Relaxed structures: Ccce AuSn4(010) on I4/mmm NbPd3(101)

3 cells of AuSn4(010) on 7 of NbPd3(101), with [101] along [10-1]; the film is strained by −1.5% and −3.6% in the plane and +2.9% along its normal. The learned potential PET-MAD placed the film on the substrate, for up to three pairs of terminations. DFT then relaxed up to 6 Å on each side of the interface, with the rest of the substrate held and the rest of the film rigid, and the same atoms of each slab alone.

The interface (12 Au, 28 Nb, 84 Pd and 48 Sn atoms), relaxed in r2SCAN+rVV10:
172
Lattice="0 8.8942 0 -13.6371 4.4471 0 0 0 38.4" pbc="T T F"
Pd -5.847 2.959 6.864
Pd -1.951 2.959 6.864
Pd -11.692 7.406 6.864
Pd -7.795 7.406 6.864
Pd -3.899 7.406 6.864
Pd -0.003 7.406 6.864
Pd -9.744 11.853 6.864
Pd -0.001 1.12 7.721
Pd -9.742 5.567 7.721
Pd -5.845 5.567 7.721
Pd -1.949 5.567 7.721
Pd -11.69 10.014 7.721
Pd -7.793 10.014 7.721
Pd -3.897 10.014 7.721
Nb -7.79 3.799 8.483
Nb -3.894 3.799 8.483
Nb -13.634 8.246 8.483
Nb -9.738 8.246 8.483
Nb -5.842 8.246 8.483
Nb -1.946 8.246 8.483
Nb -11.686 12.693 8.483
Pd -5.845 1.978 9.453
Pd -1.949 1.978 9.453
Pd -11.69 6.425 9.453
Pd -7.793 6.425 9.453
Pd -3.897 6.425 9.453
Pd -0.001 6.425 9.453
Pd -9.742 10.872 9.453
Pd -0.003 0.197 10.304
Pd -9.743 4.644 10.304
Pd -5.847 4.644 10.304
Pd -1.951 4.644 10.304
Pd -11.692 9.091 10.304
Pd -7.795 9.091 10.304
Pd -3.899 9.091 10.304
Pd -7.792 2.852 11.148
Pd -3.896 2.852 11.148
Pd 0 2.852 11.148
Pd -9.741 7.299 11.148
Pd -5.844 7.299 11.148
Pd -1.948 7.299 11.148
Pd -11.689 11.746 11.148
Nb -1.948 1.033 12.021
Nb -11.689 5.481 12.021
Nb -7.793 5.481 12.021
Nb -3.896 5.481 12.021
Nb 0 5.481 12.021
Nb -9.741 9.928 12.021
Nb -5.844 9.928 12.021
Pd -9.741 3.684 12.897
Pd -5.844 3.684 12.897
Pd -1.948 3.684 12.897
Pd -11.689 8.131 12.897
Pd -7.793 8.131 12.897
Pd -3.896 8.131 12.897
Pd 0 8.131 12.897
Pd -3.896 1.887 13.772
Pd 0 1.887 13.772
Pd -9.741 6.334 13.772
Pd -5.844 6.334 13.772
Pd -1.948 6.334 13.772
Pd -11.689 10.781 13.772
Pd -7.793 10.781 13.772
Pd -11.689 4.529 14.644
Pd -7.79 4.528 14.646
Pd -3.895 4.529 14.646
Pd -13.632 8.976 14.643
Pd -9.737 8.978 14.644
Pd -1.948 8.977 14.644
Pd -5.843 8.978 14.656
Nb -5.842 2.727 15.49
Nb -1.948 2.73 15.49
Nb -11.688 7.177 15.481
Nb -7.783 7.182 15.489
Nb -3.895 7.18 15.486
Nb -13.632 11.622 15.482
Nb -9.734 11.625 15.492
Pd 0.001 0.922 16.388
Pd -9.745 5.363 16.38
Pd -5.841 5.365 16.388
Pd -1.934 5.365 16.376
Pd -11.683 9.818 16.39
Pd -7.792 9.812 16.403
Pd -3.892 9.809 16.399
Pd -13.615 8.005 17.25
Pd -9.751 7.99 17.234
Pd -1.936 7.991 17.245
Pd -3.896 3.545 17.252
Pd -7.792 3.55 17.258
Pd -5.845 7.999 17.275
Pd -11.7 12.447 17.25
Pd -1.938 1.785 18.138
Pd -11.7 6.226 18.135
Pd -7.796 6.223 18.123
Pd -3.882 6.223 18.109
Pd -13.627 10.675 18.144
Pd -9.745 10.678 18.151
Pd -5.848 10.668 18.154
Nb -9.763 4.42 18.888
Nb -5.848 4.397 18.91
Nb -1.923 4.411 18.881
Nb -11.658 8.878 18.935
Nb -7.862 8.855 18.941
Nb -3.836 8.87 18.936
Nb -0.02 8.874 18.928
Pd 0.001 2.699 19.937
Pd -9.758 7.096 19.916
Pd -5.827 7.094 19.879
Pd -1.941 7.089 19.937
Pd -11.686 11.6 19.948
Pd -7.839 2.721 19.972
Pd -3.874 2.691 19.961
Au -1.908 0.852 20.822
Sn -3.808 5.31 20.837
Au -9.763 9.743 20.847
Sn -5.895 9.799 20.805
Sn -11.713 5.336 20.92
Sn -7.848 5.353 20.863
Sn -13.605 9.789 20.916
Sn -1.92 3.25 22.134
Sn -11.485 7.966 22.144
Sn -3.767 8.145 22.108
Sn -9.745 3.25 22.186
Sn -7.977 8.031 22.212
Sn -0.197 7.987 22.18
Sn -5.873 3.25 22.477
Au -5.726 6.112 22.603
Sn -3.363 4.484 24.846
Sn -9.621 6.081 24.803
Sn -0.491 6.058 24.789
Sn -10.942 10.57 24.818
Sn -4.882 1.637 24.936
Sn -1.744 1.6 24.862
Sn -7.96 3.184 24.917
Sn -12.484 4.501 24.897
Sn -3.36 7.579 25.031
Sn -12.484 7.684 24.996
Sn -6.569 6.064 25.119
Sn -7.958 9.063 25.064
Au -10.199 3.841 26.609
Au -5.651 3.842 26.61
Au -1.108 3.841 26.609
Au -10.197 8.289 26.61
Au -5.653 8.288 26.609
Au -1.106 8.289 26.61
Sn -0.365 1.621 28.213
Sn -3.378 3.113 28.222
Sn -7.929 4.569 28.222
Sn -10.94 6.066 28.209
Sn -4.91 6.068 28.213
Sn -1.849 6.066 28.209
Sn -7.924 7.56 28.222
Sn -12.474 9.016 28.222
Sn -3.383 9.016 28.222
Sn -9.456 10.515 28.213
Sn -6.394 10.514 28.209
Sn -12.47 12.008 28.222
Sn -8.083 3.559 31.017
Sn -12.312 4.11 31.02
Sn -3.221 4.11 31.02
Sn -12.628 8.006 31.017
Sn -3.537 8.006 31.017
Sn -7.766 8.557 31.02
Sn -0.843 1.454 31.101
Sn -5.388 5.901 31.101
Sn -10.461 6.225 31.095
Sn -1.37 6.225 31.095
Sn -9.934 10.348 31.101
Sn -5.915 10.672 31.095
Au -3.381 1.611 31.697
Au -7.927 6.058 31.697
Au -12.473 10.505 31.697

The strained slab of Ccce AuSn4(010) alone (12 Au and 48 Sn atoms), relaxed in r2SCAN+rVV10:
60
Lattice="0 8.8942 0 -13.6371 4.4471 0 0 0 24" pbc="T T F"
Au -12.485 6.067 6.944
Au -3.394 6.067 6.945
Au -7.94 10.514 6.945
Sn -1.381 1.731 7.533
Sn -9.951 5.956 7.528
Sn -0.86 5.956 7.528
Sn -5.927 6.178 7.533
Sn -5.406 10.403 7.528
Sn -10.472 10.626 7.533
Sn -3.499 3.56 7.583
Sn -7.834 4.127 7.582
Sn -8.045 8.007 7.583
Sn -12.38 8.575 7.582
Sn -3.288 8.575 7.582
Sn -12.59 12.454 7.583
Sn -4.919 1.616 10.428
Sn -1.863 1.632 10.432
Sn -7.926 3.117 10.407
Sn -12.492 4.578 10.406
Sn -3.401 4.578 10.406
Sn -9.464 6.064 10.428
Sn -6.409 6.079 10.432
Sn -0.373 6.064 10.428
Sn -12.472 7.564 10.407
Sn -3.38 7.564 10.407
Sn -7.947 9.025 10.407
Sn -10.955 10.526 10.432
Au -10.209 3.847 12.001
Au -5.662 3.848 12.003
Au -1.118 3.847 12.001
Au -10.207 8.295 12.003
Au -5.664 8.294 12.001
Au -1.116 8.295 12.003
Sn -0.375 1.627 13.606
Sn -3.389 3.119 13.615
Sn -7.939 4.575 13.615
Sn -10.95 6.072 13.602
Sn -4.921 6.074 13.606
Sn -1.859 6.072 13.602
Sn -7.934 7.566 13.615
Sn -12.485 9.022 13.615
Sn -3.393 9.022 13.615
Sn -9.466 10.521 13.606
Sn -6.405 10.519 13.602
Sn -12.48 12.014 13.615
Sn -8.093 3.565 16.41
Sn -12.322 4.116 16.413
Sn -3.231 4.116 16.413
Sn -12.639 8.012 16.41
Sn -3.547 8.012 16.41
Sn -7.777 8.563 16.413
Sn -0.853 1.46 16.494
Sn -5.399 5.907 16.494
Sn -10.471 6.231 16.488
Sn -1.38 6.231 16.488
Sn -9.945 10.354 16.494
Sn -5.926 10.678 16.488
Au -3.391 1.617 17.09
Au -7.937 6.064 17.09
Au -12.483 10.511 17.09

The interface (12 Au, 28 Nb, 84 Pd and 48 Sn atoms), relaxed in r2SCAN+rVV10:
172
Lattice="0 8.8942 0 -13.6371 4.4471 0 0 0 38.4" pbc="T T F"
Pd -11.692 4.704 6.835
Pd -7.796 4.704 6.835
Pd -3.899 4.704 6.835
Pd -0.003 4.704 6.835
Pd -9.744 9.151 6.835
Pd -5.847 9.151 6.835
Pd -1.951 9.151 6.835
Pd -5.846 2.933 7.58
Pd -1.95 2.933 7.58
Pd -11.691 7.381 7.58
Pd -7.794 7.381 7.58
Pd -3.898 7.381 7.58
Pd -0.002 7.381 7.58
Pd -9.742 11.828 7.58
Pd -0.002 1.153 8.474
Pd -9.742 5.6 8.474
Pd -5.846 5.6 8.474
Pd -1.95 5.6 8.474
Pd -11.691 10.047 8.474
Pd -7.794 10.047 8.474
Pd -3.898 10.047 8.474
Nb -7.795 3.78 9.213
Nb -3.899 3.78 9.213
Nb -0.002 3.78 9.213
Nb -9.743 8.227 9.213
Nb -5.847 8.227 9.213
Nb -1.951 8.227 9.213
Nb -11.691 12.674 9.213
Pd -5.846 1.974 10.214
Pd -1.95 1.974 10.214
Pd -11.69 6.421 10.214
Pd -7.794 6.421 10.214
Pd -3.898 6.421 10.214
Pd -0.002 6.421 10.214
Pd -9.742 10.868 10.214
Pd -0.002 0.19 11.061
Pd -9.743 4.637 11.061
Pd -5.847 4.637 11.061
Pd -1.95 4.637 11.061
Pd -11.691 9.084 11.061
Pd -7.795 9.084 11.061
Pd -3.899 9.084 11.061
Pd -7.793 2.83 11.912
Pd -3.896 2.83 11.912
Pd 0 2.83 11.912
Pd -9.741 7.277 11.912
Pd -5.844 7.277 11.912
Pd -1.948 7.277 11.912
Pd -11.689 11.724 11.912
Nb -1.948 1.033 12.788
Nb -11.689 5.481 12.788
Nb -7.793 5.481 12.788
Nb -3.896 5.481 12.788
Nb 0 5.481 12.788
Nb -9.741 9.928 12.788
Nb -5.844 9.928 12.788
Pd -9.741 3.684 13.664
Pd -5.844 3.684 13.664
Pd -1.948 3.684 13.664
Pd -11.689 8.131 13.664
Pd -7.793 8.131 13.664
Pd -3.896 8.131 13.664
Pd 0 8.131 13.664
Pd -3.903 1.88 14.533
Pd -13.632 6.328 14.529
Pd -9.732 6.325 14.545
Pd -5.846 6.33 14.535
Pd -1.95 6.331 14.525
Pd -11.674 10.78 14.524
Pd -7.79 10.776 14.544
Pd -11.672 4.525 15.417
Pd -7.792 4.526 15.419
Pd -3.897 4.529 15.407
Pd -13.633 8.986 15.39
Pd -9.728 8.97 15.417
Pd -5.85 8.971 15.424
Pd -1.944 8.972 15.403
Nb -1.951 2.72 16.232
Nb -5.851 2.729 16.288
Nb -11.676 7.178 16.265
Nb -7.793 7.177 16.288
Nb -3.901 7.189 16.256
Nb -13.614 11.633 16.272
Nb -9.732 11.607 16.273
Pd -13.623 5.355 17.126
Pd -5.844 5.38 17.14
Pd -1.934 5.389 17.127
Pd -11.68 9.811 17.127
Pd -3.882 9.801 17.148
Pd -9.74 5.369 17.184
Pd -7.787 9.803 17.189
Pd -0.032 3.543 17.958
Pd -7.806 3.552 18.037
Pd -3.879 3.562 18.012
Pd -1.9 7.999 18.044
Pd -11.63 12.436 18.041
Pd -9.741 7.99 18.071
Pd -5.837 7.999 18.054
Pd -1.954 1.764 18.872
Pd -11.729 6.194 18.902
Pd -3.85 6.247 18.897
Pd -5.767 10.628 18.938
Pd -13.618 10.677 18.905
Pd -7.805 6.186 18.96
Pd -9.743 10.624 18.95
Nb -5.808 4.497 19.687
Nb -1.904 4.6 19.702
Nb -11.742 8.794 19.654
Nb -13.629 13.271 19.709
Nb -7.823 8.726 19.807
Nb -3.795 8.826 19.759
Nb -9.844 4.621 19.919
Sn -7.703 2.593 20.577
Au -0.187 2.639 20.697
Sn -3.778 2.721 20.745
Au -11.673 11.422 20.74
Au -5.703 7.042 20.776
Sn -11.286 6.597 21.627
Sn -3.088 6.359 21.678
Sn -8.218 6.376 21.789
Sn -9.885 9.34 21.821
Sn -0.03 5.225 21.854
Sn -1.941 9.38 21.857
Sn -5.812 9.5 21.976
Sn -5.728 4.6 22.521
Sn -9.49 3.536 22.63
Sn -12.771 4.218 22.551
Sn -1.42 4.218 24.667
Sn -3.074 6.976 24.709
Sn -12.291 7.075 24.669
Sn -9.102 7.066 24.742
Sn -1.622 1.081 24.787
Sn -4.317 2.72 24.769
Sn -7.536 2.705 24.897
Sn -0.018 7.034 24.901
Sn -6.05 8.778 24.929
Sn -10.605 9.892 24.859
Sn -10.689 4.293 25.123
Sn -6.074 5.76 25.143
Au -12.929 4.869 26.573
Au -8.381 4.87 26.575
Au -3.838 4.869 26.573
Au -12.927 9.317 26.575
Au -8.383 9.316 26.573
Au -3.836 9.317 26.575
Sn -3.095 2.649 28.178
Sn -0.033 2.648 28.174
Sn -6.108 4.141 28.187
Sn -10.658 5.597 28.187
Sn -1.567 5.597 28.187
Sn -7.64 7.096 28.178
Sn -4.579 7.095 28.174
Sn -10.654 8.589 28.187
Sn -1.563 8.589 28.187
Sn -6.113 10.044 28.187
Sn -12.186 11.543 28.178
Sn -9.124 11.542 28.174
Sn -1.405 0.691 30.985
Sn -10.813 4.588 30.982
Sn -1.721 4.588 30.982
Sn -5.951 5.138 30.985
Sn -6.267 9.035 30.982
Sn -10.496 9.585 30.985
Sn -3.573 2.482 31.066
Sn -8.118 6.929 31.066
Sn -13.191 7.253 31.06
Sn -4.1 7.253 31.06
Sn -12.664 11.376 31.066
Sn -8.645 11.7 31.06
Au -6.111 2.639 31.662
Au -10.657 7.086 31.662
Au -1.565 7.086 31.662

The interface (12 Au, 28 Nb, 84 Pd and 48 Sn atoms), relaxed in r2SCAN+rVV10:
172
Lattice="0 8.8942 0 -13.6371 4.4471 0 0 0 38.4" pbc="T T F"
Pd -9.743 3.726 6.749
Pd -5.847 3.726 6.749
Pd -1.951 3.726 6.749
Pd -11.692 8.173 6.749
Pd -7.795 8.173 6.749
Pd -3.899 8.173 6.749
Pd -0.003 8.173 6.749
Nb -3.901 2.12 7.717
Nb -0.004 2.12 7.717
Nb -9.745 6.567 7.717
Nb -5.849 6.567 7.717
Nb -1.953 6.567 7.717
Nb -11.693 11.014 7.717
Nb -7.797 11.014 7.717
Pd -11.691 4.774 8.356
Pd -7.795 4.774 8.356
Pd -3.898 4.774 8.356
Pd -0.002 4.774 8.356
Pd -9.743 9.221 8.356
Pd -5.846 9.221 8.356
Pd -1.95 9.221 8.356
Pd -5.848 2.945 9.339
Pd -1.952 2.945 9.339
Pd -11.692 7.392 9.339
Pd -7.796 7.392 9.339
Pd -3.9 7.392 9.339
Pd -0.004 7.392 9.339
Pd -9.744 11.839 9.339
Pd 0 1.132 10.197
Pd -9.741 5.579 10.197
Pd -5.845 5.579 10.197
Pd -1.949 5.579 10.197
Pd -11.689 10.026 10.197
Pd -7.793 10.026 10.197
Pd -3.897 10.026 10.197
Nb -7.793 3.787 11.107
Nb -3.897 3.787 11.107
Nb -0.001 3.787 11.107
Nb -9.741 8.234 11.107
Nb -5.845 8.234 11.107
Nb -1.949 8.234 11.107
Nb -11.69 12.681 11.107
Pd -5.844 1.977 11.937
Pd -1.948 1.977 11.937
Pd -11.689 6.424 11.937
Pd -7.793 6.424 11.937
Pd -3.896 6.424 11.937
Pd 0 6.424 11.937
Pd -9.741 10.871 11.937
Pd 0 0.18 12.813
Pd -9.741 4.627 12.813
Pd -5.844 4.627 12.813
Pd -1.948 4.627 12.813
Pd -11.689 9.074 12.813
Pd -7.793 9.074 12.813
Pd -3.896 9.074 12.813
Pd -7.793 2.83 13.688
Pd -3.896 2.83 13.688
Pd 0 2.83 13.688
Pd -9.741 7.277 13.688
Pd -5.844 7.277 13.688
Pd -1.948 7.277 13.688
Pd -11.689 11.724 13.688
Nb -1.958 1.018 14.568
Nb -11.682 5.467 14.559
Nb -7.777 5.47 14.58
Nb -3.906 5.475 14.576
Nb -0.005 5.478 14.555
Nb -9.727 9.922 14.568
Nb -5.848 9.92 14.567
Pd -9.724 3.668 15.437
Pd -1.96 3.671 15.42
Pd -11.68 8.107 15.421
Pd -7.784 8.111 15.443
Pd -0.006 8.106 15.441
Pd -5.843 3.656 15.47
Pd -3.905 8.111 15.454
Pd -3.911 1.855 16.303
Pd -0.006 1.86 16.256
Pd -9.719 6.296 16.285
Pd -5.852 6.307 16.316
Pd -1.959 6.311 16.277
Pd -11.692 10.753 16.267
Pd -7.775 10.759 16.295
Pd -13.629 8.968 17.139
Pd -11.684 4.511 17.155
Pd -7.784 4.501 17.23
Pd -3.902 4.51 17.196
Pd -9.743 8.954 17.164
Pd -5.84 8.972 17.197
Pd -1.954 8.956 17.19
Nb -1.947 2.752 17.957
Nb -11.677 7.187 17.98
Nb -9.765 11.621 17.991
Nb -5.822 2.706 18.142
Nb -7.771 7.169 18.084
Nb -3.91 7.166 18.085
Nb -13.627 11.619 18.068
Pd -13.595 5.361 18.849
Pd -1.93 5.386 18.845
Pd -5.792 5.347 18.926
Pd -9.78 5.388 18.904
Pd -11.697 9.816 18.87
Pd -7.827 9.809 18.875
Pd -3.892 9.863 18.933
Pd -13.632 7.957 19.781
Pd -5.774 8.001 19.832
Pd -7.991 3.429 19.931
Pd -3.74 3.537 19.942
Pd -9.77 7.981 19.868
Pd -1.993 7.965 19.857
Pd -11.698 12.446 19.858
Sn -1.796 1.639 20.684
Au -7.703 6.211 20.731
Sn -11.73 6.28 20.828
Au -13.596 10.537 20.795
Sn -10.036 10.517 20.866
Sn -6.718 10.222 21.273
Sn -2.712 5.81 21.367
Sn -5.854 4.207 21.501
Sn -9.578 4.592 21.902
Au -4.109 9.541 21.857
Sn -13.558 12.958 21.979
Sn -5.25 7.053 22.328
Sn -8.554 8.186 22.407
Sn -0.054 3.906 22.549
Sn -3.167 3.144 22.851
Sn -10.941 11.172 23.782
Sn -4.642 9.531 24.711
Sn -11.9 6.833 24.847
Sn -2.854 6.806 24.86
Sn -6.946 6.919 24.943
Sn -7.204 11.22 24.863
Sn -4.932 4.468 25.033
Sn -9.542 4.696 25.039
Sn -0.23 8.575 24.98
Sn -0.104 5.475 25.082
Sn -9.551 8.939 25.12
Sn -1.643 2.424 25.289
Au -11.784 4.582 26.758
Au -7.24 4.581 26.757
Au -2.692 4.582 26.758
Au -11.786 9.028 26.757
Au -7.238 9.029 26.758
Au -2.694 9.028 26.757
Sn -0.424 0.862 28.37
Sn -6.497 2.361 28.362
Sn -3.436 2.359 28.357
Sn -9.511 3.853 28.371
Sn -0.419 3.853 28.371
Sn -4.97 5.309 28.37
Sn -11.043 6.808 28.362
Sn -7.981 6.806 28.357
Sn -1.952 6.808 28.362
Sn -4.965 8.3 28.371
Sn -9.515 9.756 28.37
Sn -12.527 11.254 28.357
Sn -2.957 2.518 31.243
Sn -5.124 4.299 31.165
Sn -9.353 4.85 31.169
Sn -0.262 4.85 31.169
Sn -11.521 6.641 31.249
Sn -2.43 6.641 31.249
Sn -7.502 6.965 31.243
Sn -9.669 8.746 31.165
Sn -0.578 8.746 31.165
Sn -4.808 9.297 31.169
Sn -6.975 11.088 31.249
Sn -12.048 11.412 31.243
Au -0.422 2.351 31.846
Au -4.968 6.798 31.846
Au -9.513 11.245 31.846
